Relaxed structures: Pm-3m YAg(100) on R-3m Ti5Al2C3(0001)

3 cells of YAg(100) on 5 of Ti5Al2C3(0001), with [011] along [10-10]; the film is strained by +3.9% and −0.1% in the plane and −2.0% along its normal. The learned potential PET-MAD placed the film on the substrate, for up to three pairs of terminations. DFT then relaxed up to 6 Å on each side of the interface, with the rest of the substrate held and the rest of the film rigid, and the same atoms of each slab alone.

The interface (12 Ag, 10 Al, 15 C, 25 Ti and 12 Y atoms), relaxed in r2SCAN+rVV10:
74
Lattice="0 5.3017 0 -7.6524 -2.6509 0 0 0 40.96" pbc="T T F"
Al -6.116 -1.769 6.522
Al -7.647 0.882 6.522
Al -4.586 0.882 6.522
Al -1.525 0.882 6.522
Al -3.056 3.533 6.522
Ti -6.121 0 8.752
Ti -3.06 0 8.752
Ti -7.652 2.65 8.752
Ti -4.591 2.65 8.752
Ti -1.53 2.65 8.752
C -7.651 -0.884 9.913
C -4.591 -0.884 9.913
C -6.121 1.766 9.913
C -3.06 1.766 9.913
C -1.53 4.417 9.913
Ti -6.121 -1.768 11.056
Ti -7.652 0.883 11.056
Ti -4.591 0.883 11.056
Ti -1.53 0.883 11.056
Ti -3.06 3.534 11.056
Al -6.122 0 13.305
Al -3.061 0 13.305
Al 0 0 13.305
Al -4.591 2.651 13.305
Al -1.53 2.651 13.305
Ti -6.122 -1.767 15.588
Ti -4.591 0.884 15.588
Ti -1.53 0.884 15.588
Ti -3.061 3.534 15.588
Ti 0 3.534 15.588
C -7.651 -0.878 16.661
C -4.592 -0.879 16.661
C -6.122 1.773 16.66
C -3.061 1.77 16.66
C -1.53 4.421 16.661
Ti -6.122 0.006 17.946
Ti -3.061 -0.001 17.939
Ti -0.001 0.004 17.948
Ti -1.53 2.65 17.945
Ti -4.59 2.651 17.947
C -1.526 0.88 19.249
C -3.062 3.519 19.232
C -6.123 -1.756 19.253
C -4.596 0.889 19.252
C -0.001 3.548 19.259
Ti -7.641 -0.864 20.302
Ti -4.588 -0.882 20.29
Ti -3.059 1.746 20.298
Ti -6.13 1.788 20.31
Ti -1.549 4.413 20.298
Ag -5.827 0.269 22.547
Ag -3.253 3.225 22.546
Ag -0.64 0.387 22.556
Y -3.236 0.502 23.919
Y -5.785 2.995 23.964
Y -0.701 3.058 23.951
Ag -5.789 0.358 25.675
Ag -0.698 0.408 25.69
Ag -3.239 3.127 25.679
Y -3.244 0.414 27.488
Y -5.794 3.064 27.488
Y -0.693 3.064 27.488
Ag -5.794 0.414 29.258
Ag -0.693 0.414 29.258
Ag -3.244 3.064 29.258
Y -3.243 0.412 31.018
Y -5.793 3.063 31.018
Y -0.692 3.063 31.018
Ag -5.791 0.416 32.859
Ag -0.69 0.416 32.859
Ag -3.24 3.067 32.859
Y -3.236 0.418 34.46
Y -5.787 3.069 34.46
Y -0.686 3.069 34.46

The strained slab of Pm-3m YAg(100) alone (12 Ag and 12 Y atoms), relaxed in r2SCAN+rVV10:
24
Lattice="0 5.3017 0 -7.6524 -2.6509 0 0 0 25.6" pbc="T T F"
Ag -5.797 0.408 6.743
Ag -0.695 0.398 6.742
Ag -3.244 3.052 6.742
Y -3.246 0.401 8.368
Y -5.797 3.054 8.367
Y -0.695 3.051 8.368
Ag -5.798 0.406 10.19
Ag -0.696 0.398 10.19
Ag -3.248 3.053 10.19
Y -3.247 0.4 11.911
Y -5.798 3.051 11.911
Y -0.697 3.051 11.911
Ag -5.798 0.4 13.681
Ag -0.697 0.4 13.681
Ag -3.247 3.051 13.681
Y -3.246 0.398 15.441
Y -5.797 3.049 15.441
Y -0.696 3.049 15.441
Ag -5.795 0.403 17.282
Ag -0.694 0.403 17.282
Ag -3.244 3.054 17.282
Y -3.24 0.404 18.883
Y -5.791 3.055 18.883
Y -0.689 3.055 18.883

The interface (12 Ag, 10 Al, 15 C, 25 Ti and 12 Y atoms), relaxed in r2SCAN+rVV10:
74
Lattice="0 5.3017 0 -7.6524 -2.6509 0 0 0 43.2" pbc="T T F"
Al -6.116 -1.769 7.159
Al -7.647 0.882 7.159
Al -4.586 0.882 7.159
Al -1.525 0.882 7.159
Al -3.056 3.533 7.159
Ti -6.121 0 9.389
Ti -3.06 0 9.389
Ti -7.652 2.65 9.389
Ti -4.591 2.65 9.389
Ti -1.53 2.65 9.389
C -7.651 -0.884 10.55
C -4.591 -0.884 10.55
C -6.121 1.766 10.55
C -3.06 1.766 10.55
C -1.53 4.417 10.55
Ti -6.121 -1.768 11.693
Ti -7.652 0.883 11.693
Ti -4.591 0.883 11.693
Ti -1.53 0.883 11.693
Ti -3.06 3.534 11.693
Al -6.122 0 13.942
Al -3.061 0 13.942
Al 0 0 13.942
Al -4.591 2.651 13.942
Al -1.53 2.651 13.942
Ti -6.122 -1.767 16.225
Ti -4.591 0.884 16.225
Ti -1.53 0.884 16.225
Ti -3.061 3.534 16.225
Ti 0 3.534 16.225
C -4.592 -0.88 17.297
C -6.123 1.771 17.3
C -3.06 1.772 17.3
C 0 1.772 17.301
C -1.53 4.423 17.3
Ti -6.122 0.002 18.584
Ti -3.062 0.001 18.584
Ti 0.001 0.007 18.584
Ti -4.591 2.649 18.585
Ti -1.532 2.659 18.584
C -6.126 -1.768 19.884
C -4.592 0.876 19.893
C -1.528 0.895 19.89
C -3.057 3.534 19.884
C -0.004 3.546 19.89
Ti -4.593 -0.909 20.928
Ti -6.13 1.765 20.943
Ti -3.054 1.766 20.943
Ti -7.651 -0.855 20.953
Ti -1.534 4.448 20.953
Y -7.14 -2.23 23.82
Y -4.592 0.367 23.824
Y -2.043 3.069 23.825
Ag -7.141 0.419 25.623
Ag -2.046 0.413 25.628
Ag -4.589 3.018 25.646
Y -7.145 -2.244 27.331
Y -4.593 0.384 27.335
Y -2.04 3.054 27.332
Ag -7.144 0.398 29.1
Ag -2.042 0.398 29.1
Ag -4.593 3.049 29.1
Y -7.144 -2.253 30.869
Y -4.593 0.398 30.869
Y -2.042 3.049 30.869
Ag -7.142 0.404 32.619
Ag -2.04 0.404 32.619
Ag -4.591 3.055 32.619
Y -7.143 -2.255 34.409
Y -4.592 0.396 34.409
Y -2.041 3.047 34.409
Ag -7.141 0.401 36.062
Ag -2.039 0.401 36.062
Ag -4.59 3.052 36.062

The strained slab of Pm-3m YAg(100) alone (12 Ag and 12 Y atoms), relaxed in r2SCAN+rVV10:
24
Lattice="0 5.3017 0 -7.6524 -2.6509 0 0 0 25.6" pbc="T T F"
Y -7.139 -2.268 6.717
Y -4.587 0.381 6.717
Y -2.036 3.032 6.717
Ag -7.141 0.384 8.316
Ag -2.041 0.379 8.315
Ag -4.591 3.028 8.313
Y -7.144 -2.279 10.161
Y -4.594 0.372 10.161
Y -2.044 3.022 10.162
Ag -7.146 0.374 11.921
Ag -2.044 0.374 11.921
Ag -4.595 3.025 11.921
Y -7.146 -2.276 13.691
Y -4.595 0.374 13.691
Y -2.044 3.025 13.691
Ag -7.144 0.381 15.441
Ag -2.042 0.381 15.441
Ag -4.593 3.032 15.441
Y -7.145 -2.278 17.23
Y -4.594 0.373 17.23
Y -2.043 3.024 17.23
Ag -7.143 0.378 18.883
Ag -2.042 0.378 18.883
Ag -4.592 3.029 18.883

The interface (12 Ag, 10 Al, 15 C, 25 Ti and 12 Y atoms), relaxed in r2SCAN+rVV10:
74
Lattice="0 5.3017 0 -7.6524 -2.6509 0 0 0 40.96" pbc="T T F"
Ti -4.593 -0.883 6.701
Ti -6.123 1.768 6.701
Ti -3.062 1.768 6.701
Ti -0.001 1.768 6.701
Ti -1.532 4.419 6.701
C -6.122 0 7.746
C -3.061 0 7.746
C 0 0 7.746
C -4.592 2.651 7.746
C -1.531 2.651 7.746
Ti -6.124 -1.766 9.065
Ti -4.593 0.885 9.065
Ti -1.532 0.885 9.065
Ti -3.063 3.536 9.065
Ti -0.002 3.536 9.065
C -7.651 -0.883 10.345
C -4.591 -0.883 10.345
C -6.121 1.767 10.345
C -3.06 1.767 10.345
C -1.53 4.418 10.345
Ti -6.122 0 11.42
Ti -3.061 0 11.42
Ti 0 0 11.42
Ti -4.591 2.651 11.42
Ti -1.53 2.651 11.42
Al -6.122 -1.767 13.703
Al -4.591 0.884 13.703
Al -1.53 0.884 13.703
Al -3.061 3.534 13.703
Al 0 3.534 13.703
Ti -6.126 0.016 15.992
Ti -3.072 -0.01 15.967
Ti -7.645 2.634 15.98
Ti -4.607 2.633 15.98
Ti -1.529 2.643 15.966
C -4.595 -0.877 17.115
C -3.069 1.749 17.097
C -0.006 1.774 17.116
C -1.532 4.399 17.097
C -6.128 1.753 17.159
Ti -6.127 -1.745 18.236
Ti -1.532 0.86 18.223
Ti -3.072 3.509 18.224
Ti -4.564 0.878 18.328
Ti -0.039 3.528 18.328
Al -7.566 -2.375 20.452
Al -2.58 -0.415 20.531
Al -2.029 2.235 20.52
Al -4.694 2.932 20.456
Al -6.128 0.134 20.597
Ag -3.966 1.033 22.127
Ag -0.641 3.68 22.12
Ag -6.131 -1.684 22.557
Y -1.172 0.998 23.626
Y -3.438 3.648 23.627
Y -6.135 0.984 24.017
Ag -6.134 -1.666 25.515
Ag -3.531 1.007 25.539
Ag -1.082 3.668 25.547
Y -6.133 1.006 27.325
Y -1.031 1.006 27.325
Y -3.582 3.657 27.325
Ag -6.133 -1.645 29.094
Ag -3.582 1.006 29.094
Ag -1.031 3.657 29.094
Y -6.132 1.004 30.854
Y -1.03 1.004 30.854
Y -3.581 3.655 30.854
Ag -6.13 -1.642 32.696
Ag -3.579 1.008 32.696
Ag -1.028 3.659 32.696
Y -6.126 1.01 34.297
Y -1.024 1.01 34.297
Y -3.575 3.661 34.297
